Relaxed crystal structures

NaLi15O8 (R3m), relaxed in r2SCAN:
{"group": "R3m", "cell": {"a": 3.265, "c": 65.841}, "sites": [["Na", "3a", 0, 0, 0.037], ["O", "3a", 0, 0, -0.0007], ["O", "3a", 0, 0, 0.1328], ["O", "3a", 0, 0, 0.2526], ["O", "3a", 0, 0, 0.3862], ["O", "3a", 0, 0, 0.506], ["O", "3a", 0, 0, 0.6259], ["O", "3a", 0, 0, 0.7595], ["O", "3a", 0, 0, 0.8793], ["Li", "3a", 0, 0, 0.9686], ["Li", "3a", 0, 0, 0.1022], ["Li", "3a", 0, 0, 0.1622], ["Li", "3a", 0, 0, 0.222], ["Li", "3a", 0, 0, 0.282], ["Li", "3a", 0, 0, 0.3414], ["Li", "3a", 0, 0, 0.4156], ["Li", "3a", 0, 0, 0.4755], ["Li", "3a", 0, 0, 0.5354], ["Li", "3a", 0, 0, 0.5953], ["Li", "3a", 0, 0, 0.6553], ["Li", "3a", 0, 0, 0.7291], ["Li", "3a", 0, 0, 0.7889], ["Li", "3a", 0, 0, 0.8487], ["Li", "3a", 0, 0, 0.9087]]}

NaLi7O4 (R-3m), relaxed in r2SCAN:
{"group": "R-3m", "cell": {"a": 3.319, "c": 66.517}, "sites": [["Na", "6c", 0, 0, 0.3481], ["O", "6c", 0, 0, 0.0687], ["O", "6c", 0, 0, 0.1863], ["O", "6c", 0, 0, 0.3039], ["O", "6c", 0, 0, 0.4412], ["Li", "6c", 0, 0, 0.0395], ["Li", "6c", 0, 0, 0.0981], ["Li", "6c", 0, 0, 0.1568], ["Li", "6c", 0, 0, 0.2157], ["Li", "6c", 0, 0, 0.2745], ["Li", "6c", 0, 0, 0.4118], ["Li", "6c", 0, 0, 0.4706]]}

NaLi17O9 (Imm2), relaxed in r2SCAN:
{"group": "Imm2", "cell": {"a": 3.269, "b": 9.903, "c": 13.947}, "sites": [["Na", "2a", 0, 0, 0.0012], ["Li", "2a", 0, 0, 0.1742], ["Li", "2a", 0, 0, 0.3355], ["Li", "2a", 0, 0, 0.5003], ["Li", "2a", 0, 0, 0.6652], ["Li", "2a", 0, 0, 0.828], ["Li", "4d", 0, 0.3393, -0.001], ["Li", "4d", 0, 0.3321, 0.1668], ["Li", "4d", 0, 0.3274, 0.3323], ["Li", "4d", 0, 0.3191, 0.4995], ["Li", "4d", 0, 0.3356, 0.6696], ["Li", "4d", 0, 0.3364, 0.8328], ["O", "4d", 0, 0.167, 0.2517], ["O", "4d", 0, 0.1644, 0.5832], ["O", "4d", 0, 0.1792, 0.9131], ["O", "2b", 0, 0.5, 0.25], ["O", "2b", 0, 0.5, 0.5986], ["O", "2b", 0, 0.5, 0.9176]]}

NaLi5O3 (P4/nmm), relaxed in r2SCAN:
{"group": "P4/nmm", "origin": 2, "cell": {"a": 3.261, "c": 14.566}, "sites": [["Na", "2c", 0.25, 0.25, 0.5532], ["Li", "2a", 0.75, 0.25, 0], ["Li", "4f", 0.75, 0.25, 0.1568], ["Li", "4f", 0.75, 0.25, 0.3125], ["O", "2c", 0.25, 0.25, 0.0784], ["O", "2c", 0.25, 0.25, 0.7648], ["O", "2c", 0.25, 0.25, 0.3892]]}

NaLi3O2 (P4/nmm), relaxed in r2SCAN:
{"group": "P4/nmm", "origin": 2, "cell": {"a": 3.276, "c": 9.979}, "sites": [["Na", "2c", 0.25, 0.25, 0.5773], ["Li", "2a", 0.75, 0.25, 0], ["Li", "4f", 0.75, 0.25, 0.2271], ["O", "2c", 0.25, 0.25, 0.8855], ["O", "2c", 0.25, 0.25, 0.3386]]}

Na2Li8O5 (I4/mmm), relaxed in r2SCAN:
{"group": "I4/mmm", "cell": {"a": 3.267, "c": 24.547}, "sites": [["Na", "4e", 0, 0, 0.2815], ["Li", "8g", 0, 0.5, 0.0465], ["Li", "8g", 0, 0.5, 0.1389], ["O", "2a", 0, 0, 0], ["O", "4e", 0, 0, 0.407], ["O", "4e", 0, 0, 0.1843]]}

Na2Li8O5 (P4/nmm), relaxed in r2SCAN:
{"group": "P4/nmm", "origin": 2, "cell": {"a": 3.269, "c": 24.514}, "sites": [["Na", "2c", 0.25, 0.25, 0.5785], ["Na", "2c", 0.25, 0.25, 0.3583], ["Li", "2a", 0.75, 0.25, 0], ["Li", "2b", 0.75, 0.25, 0.5], ["Li", "4f", 0.75, 0.25, 0.0931], ["Li", "4f", 0.75, 0.25, 0.1862], ["Li", "4f", 0.75, 0.25, 0.2787], ["O", "2c", 0.25, 0.25, 0.0465], ["O", "2c", 0.25, 0.25, 0.8604], ["O", "2c", 0.25, 0.25, 0.2328], ["O", "2c", 0.25, 0.25, 0.6759], ["O", "2c", 0.25, 0.25, 0.4555]]}

Na2Li8O5 (C2/m), relaxed in r2SCAN:
{"group": "C2/m", "cell": {"a": 17.581, "b": 3.412, "c": 4.808, "beta": 102.83}, "sites": [["Na", "4i", 0.0074, 0.5, 0.2688], ["Li", "4i", 0.104, 0, 0.9035], ["Li", "4i", 0.1195, 0, 0.4253], ["Li", "4i", 0.2028, 0.5, 0.9496], ["Li", "4i", 0.2052, 0.5, 0.4514], ["O", "2a", 0, 0, 0], ["O", "4i", 0.1156, 0.5, 0.6322], ["O", "4i", 0.2016, 0, 0.2141]]}
